Relaxed structures from a DFT study of Ti at the coincidence interface of Rh(111) with N-terminated TiN(111)

They can include metastable forms and reference structures, such as a clean host or a free molecule. Learned potentials proposed many of the starting structures, and made any amorphous part.

A slab (N52Rh95Ti40), relaxed in r2SCAN with the first 42 atoms held:
187
Lattice="10.7495 0 0 -5.3747 9.3093 0 0 0 32.72" pbc="T T F"
Ti 4.55 0.288 12.48
Ti 7.422 0.958 12.477
Ti -0.469 1.658 12.48
Ti 2.421 2.4 12.529
Ti 5.373 3.112 12.477
Ti 8.263 3.81 12.477
Ti 0.378 4.551 12.488
Ti 3.299 5.223 12.488
Ti 6.228 5.936 12.48
Ti -1.627 6.724 12.529
Ti 1.257 7.416 12.488
Ti 4.141 8.067 12.529
Ti -3.73 8.833 12.622
N 0.759 2.892 13.415
N 3.698 3.566 13.418
N -1.256 5.034 13.418
N 1.645 5.73 13.367
N 4.545 6.382 13.415
N -0.37 7.916 13.415
N 2.493 8.59 13.418
N 2.907 0.768 13.537
N 5.789 1.435 13.547
N 8.667 2.158 13.547
N 6.601 4.289 13.547
N -3.284 7.118 13.537
N 5.31 9.304 13.537
Rh 4.339 1.011 15.246
Rh 9.76 1.114 15.246
Rh 6.96 5.757 15.246
Rh 1.761 1.071 15.317
Rh 6.95 1.084 15.296
Rh 8.39 3.339 15.296
Rh 0.394 3.373 15.324
Rh 3.078 3.438 15.32
Rh 5.717 3.459 15.296
Rh -1.057 5.635 15.32
Rh 1.645 5.73 15.347
Rh 4.311 5.826 15.324
Rh -2.448 7.959 15.317
Rh 0.228 7.992 15.324
Rh 2.913 8.118 15.32
Rh 5.621 8.16 15.317
N 10.744 -0.001 6.516
N 2.882 0.715 6.516
N 5.777 1.432 6.504
N 8.676 2.148 6.504
N 0.817 2.861 6.505
N 3.711 3.579 6.504
N 6.607 4.301 6.504
N -1.251 5.017 6.505
N 1.645 5.73 6.498
N 4.543 6.448 6.505
N -3.316 7.166 6.516
N -0.426 7.881 6.505
N 2.475 8.595 6.505
Ti 9.091 0.479 7.274
Ti 1.231 1.195 7.284
Ti 4.124 1.907 7.274
Ti 7.02 2.627 7.262
Ti -0.835 3.346 7.266
Ti 2.057 4.058 7.263
Ti 4.949 4.774 7.266
Ti -2.906 5.494 7.274
Ti -0.009 6.209 7.263
Ti 2.887 6.922 7.263
Ti 5.779 7.639 7.284
Ti -2.075 8.356 7.284
Ti 0.821 9.07 7.265
N 4.533 0.24 8.816
N 7.434 0.955 8.803
N -0.419 1.667 8.815
N 2.467 2.384 8.815
N 5.364 3.104 8.803
N 8.261 3.822 8.803
N 0.406 4.534 8.803
N 3.3 5.255 8.803
N 6.196 5.974 8.815
N -1.664 6.691 8.815
N 1.229 7.401 8.803
N 4.132 8.115 8.815
N -3.73 8.833 8.832
Ti 5.792 1.431 9.929
Ti 8.668 2.162 9.929
Ti 0.806 2.869 9.929
Ti 3.711 3.556 9.932
Ti 6.597 4.288 9.929
Ti -1.27 5.028 9.932
Ti 1.645 5.729 9.908
Ti 4.541 6.434 9.928
Ti -0.413 7.887 9.928
Ti 2.494 8.605 9.932
Ti 10.748 0 9.967
Ti 2.881 0.712 9.967
Ti -3.319 7.17 9.967
N -0.842 3.338 11.145
N 2.057 4.056 11.124
N 4.96 4.772 11.144
N -0.011 6.211 11.124
N 2.889 6.924 11.124
N 0.817 9.08 11.145
N 9.083 0.484 11.159
N 1.233 1.186 11.185
N 4.132 1.912 11.159
N 7.019 2.627 11.159
N -2.906 5.486 11.159
N 5.786 7.645 11.184
N -2.084 8.358 11.185
Rh 0.305 0.335 17.49
Rh 3.02 0.278 17.481
Rh 5.675 0.285 17.488
Rh 8.35 0.323 17.484
Rh -1.028 2.633 17.484
Rh 1.681 2.633 17.5
Rh 4.359 2.629 17.49
Rh 7.02 2.626 17.512
Rh -2.396 4.93 17.489
Rh 0.308 4.948 17.508
Rh 2.991 4.965 17.509
Rh 5.666 4.965 17.488
Rh -1.055 7.248 17.504
Rh -3.76 7.266 17.481
Rh 1.637 7.28 17.508
Rh 4.31 7.313 17.501
Rh 0.304 1.844 19.68
Rh 3 1.851 19.67
Rh 5.676 1.85 19.682
Rh 8.357 1.856 19.662
Rh -1.044 4.175 19.684
Rh 1.646 4.172 19.695
Rh 4.334 4.178 19.687
Rh 7.019 4.179 19.682
Rh -2.393 6.508 19.689
Rh 0.297 6.508 19.695
Rh 2.994 6.511 19.696
Rh 5.679 6.5 19.661
Rh -3.732 8.834 19.683
Rh -1.05 8.835 19.68
Rh 1.647 8.837 19.684
Rh 4.338 8.838 19.691
Rh 1.637 1.071 21.896
Rh 4.331 1.072 21.892
Rh 7.026 1.077 21.894
Rh 9.716 1.076 21.895
Rh 0.301 3.395 21.89
Rh 2.989 3.398 21.894
Rh 5.677 3.4 21.895
Rh 8.365 3.402 21.895
Rh -1.046 5.728 21.894
Rh 1.649 5.728 21.895
Rh 4.333 5.73 21.89
Rh 7.016 5.732 21.892
Rh -2.395 8.062 21.893
Rh 0.306 8.061 21.891
Rh 3 8.065 21.893
Rh 5.676 8.067 21.896
Rh 2.967 0.299 24.07
Rh 5.676 0.3 24.065
Rh 8.387 0.302 24.07
Rh -1.033 2.612 24.069
Rh 1.634 2.608 24.07
Rh 4.328 2.622 24.067
Rh 7.023 2.625 24.067
Rh -2.39 4.956 24.066
Rh 0.299 4.951 24.07
Rh 2.989 4.952 24.069
Rh 5.674 4.957 24.066
Rh -3.744 7.299 24.071
Rh -1.048 7.286 24.065
Rh 1.651 7.286 24.07
Rh 4.342 7.297 24.069
Ti 0.303 0.301 24.154
Rh 0.302 1.843 26.23
Rh 2.983 1.845 26.221
Rh 5.679 1.849 26.212
Rh 8.374 1.847 26.223
Rh -1.045 4.184 26.217
Rh 1.65 4.183 26.215
Rh 4.332 4.18 26.212
Rh 7.025 4.179 26.213
Rh -2.382 6.499 26.214
Rh 0.303 6.506 26.212
Rh 2.987 6.5 26.215
Rh 5.677 6.515 26.221
Rh -3.735 8.837 26.23
Rh -1.032 8.834 26.214
Rh 1.641 8.835 26.216
Rh 4.341 8.838 26.231

A slab (N52Rh95Ti40), relaxed in r2SCAN with the first 42 atoms held:
187
Lattice="10.7495 0 0 -5.3747 9.3093 0 0 0 32.72" pbc="T T F"
Ti 4.55 0.288 12.48
Ti 7.422 0.958 12.477
Ti -0.469 1.658 12.48
Ti 2.421 2.4 12.529
Ti 5.373 3.112 12.477
Ti 8.263 3.81 12.477
Ti 0.378 4.551 12.488
Ti 3.299 5.223 12.488
Ti 6.228 5.936 12.48
Ti -1.627 6.724 12.529
Ti 1.257 7.416 12.488
Ti 4.141 8.067 12.529
Ti -3.73 8.833 12.622
N 0.759 2.892 13.415
N 3.698 3.566 13.418
N -1.256 5.034 13.418
N 1.645 5.73 13.367
N 4.545 6.382 13.415
N -0.37 7.916 13.415
N 2.493 8.59 13.418
N 2.907 0.768 13.537
N 5.789 1.435 13.547
N 8.667 2.158 13.547
N 6.601 4.289 13.547
N -3.284 7.118 13.537
N 5.31 9.304 13.537
Rh 4.339 1.011 15.246
Rh 9.76 1.114 15.246
Rh 6.96 5.757 15.246
Rh 1.761 1.071 15.317
Rh 6.95 1.084 15.296
Rh 8.39 3.339 15.296
Rh 0.394 3.373 15.324
Rh 3.078 3.438 15.32
Rh 5.717 3.459 15.296
Rh -1.057 5.635 15.32
Rh 1.645 5.73 15.347
Rh 4.311 5.826 15.324
Rh -2.448 7.959 15.317
Rh 0.228 7.992 15.324
Rh 2.913 8.118 15.32
Rh 5.621 8.16 15.317
Ti 7.435 0.957 5.442
N 5.916 1.395 6.392
N 8.573 2.051 6.395
N 2.438 8.735 6.398
N 10.727 0.011 6.545
N 2.91 0.731 6.491
N 0.795 2.864 6.479
N 3.721 3.562 6.477
N 6.606 4.285 6.533
N -1.253 4.987 6.481
N 1.656 5.752 6.474
N 4.515 6.467 6.483
N -3.318 7.168 6.491
N -0.41 7.893 6.537
Ti 1.26 1.212 7.29
Ti 4.123 1.916 7.302
Ti -0.83 3.348 7.297
Ti 2.057 4.06 7.256
Ti 4.924 4.791 7.275
Ti -2.899 5.511 7.29
Ti -0.011 6.181 7.275
Ti 2.881 6.922 7.292
Ti 5.786 7.627 7.298
Ti -2.096 8.357 7.3
Ti 9.211 0.448 7.522
Ti 6.99 2.75 7.514
Ti 0.727 8.988 7.515
N 0.401 4.534 8.742
N 3.3 5.262 8.744
N 4.542 0.255 8.768
N 7.433 0.957 8.843
N -0.425 1.678 8.769
N 2.471 2.383 8.751
N 5.358 3.095 8.752
N 8.27 3.81 8.752
N 6.19 5.988 8.789
N -1.673 6.68 8.787
N 1.24 7.403 8.757
N 4.114 8.117 8.765
N -3.716 8.833 8.803
Ti 0.823 2.837 9.925
Ti 3.738 3.583 9.924
Ti -1.301 5.001 9.929
Ti 1.613 5.731 9.903
Ti 4.54 6.47 9.929
Ti 2.913 0.7 9.959
Ti 5.804 1.434 9.987
Ti 8.657 2.148 9.988
Ti 6.594 4.304 9.965
Ti -3.318 7.169 9.97
Ti -0.43 7.871 9.967
Ti 2.483 8.623 9.99
Ti -5.359 9.308 9.998
N -0.833 3.342 11.141
N 2.054 4.056 11.106
N 4.948 4.779 11.147
N -0.009 6.202 11.124
N 2.886 6.913 11.118
N 9.092 0.479 11.178
N 1.244 1.193 11.186
N 4.125 1.92 11.155
N 7.019 2.637 11.179
N -2.902 5.495 11.168
N 5.791 7.642 11.191
N -2.091 8.357 11.191
N 0.81 9.071 11.162
Rh 0.304 0.335 17.485
Rh 3.018 0.28 17.485
Rh 5.675 0.287 17.485
Rh 8.348 0.323 17.488
Rh -1.029 2.632 17.486
Rh 1.683 2.632 17.503
Rh 4.361 2.629 17.486
Rh 7.021 2.626 17.51
Rh -2.398 4.928 17.487
Rh 0.309 4.946 17.506
Rh 2.992 4.963 17.506
Rh 5.666 4.963 17.488
Rh -1.056 7.247 17.505
Rh -3.761 7.266 17.496
Rh 1.636 7.281 17.505
Rh 4.311 7.312 17.504
Rh 0.303 1.848 19.675
Rh 2.991 1.849 19.686
Rh 5.676 1.851 19.677
Rh 8.365 1.851 19.678
Rh -1.042 4.176 19.681
Rh 1.647 4.175 19.698
Rh 4.333 4.175 19.681
Rh 7.02 4.179 19.677
Rh -2.386 6.505 19.696
Rh 0.3 6.506 19.692
Rh 2.99 6.508 19.692
Rh 5.676 6.506 19.686
Rh -3.729 8.838 19.689
Rh -1.047 8.835 19.676
Rh 1.645 8.835 19.682
Rh 4.336 8.836 19.687
Rh 1.647 1.076 21.883
Rh 4.334 1.074 21.885
Rh 7.023 1.077 21.888
Rh 9.712 1.081 21.885
Rh 0.306 3.409 21.89
Rh 2.986 3.404 21.895
Rh 5.675 3.401 21.888
Rh 8.366 3.404 21.888
Rh -1.043 5.73 21.883
Rh 1.646 5.724 21.895
Rh 4.332 5.727 21.88
Rh 7.018 5.725 21.896
Rh -2.381 8.059 21.899
Rh 0.307 8.054 21.885
Rh 2.99 8.056 21.888
Rh 5.673 8.059 21.898
Rh 0.308 0.307 24.058
Rh 2.983 0.304 24.059
Rh 5.678 0.299 24.06
Rh 8.367 0.3 24.061
Rh -1.029 2.636 24.065
Rh 4.319 2.631 24.067
Rh 7.02 2.627 24.062
Rh 1.644 2.658 24.112
Rh 0.329 4.939 24.117
Rh 2.96 4.936 24.117
Rh -2.381 4.959 24.059
Rh 5.666 4.955 24.058
Rh -3.732 7.282 24.064
Rh -1.04 7.274 24.058
Rh 1.647 7.267 24.07
Rh 4.331 7.273 24.058
Rh 0.285 1.825 26.197
Rh 3.008 1.822 26.197
Rh 5.679 1.851 26.219
Rh 8.365 1.852 26.219
Rh -1.073 4.177 26.198
Rh 4.367 4.175 26.198
Rh 7.022 4.177 26.217
Rh -2.381 6.503 26.214
Rh 0.289 6.534 26.198
Rh 3.007 6.535 26.198
Rh 5.675 6.502 26.214
Rh -3.728 8.837 26.214
Rh -1.04 8.833 26.216
Rh 1.647 8.834 26.219
Rh 4.335 8.834 26.216
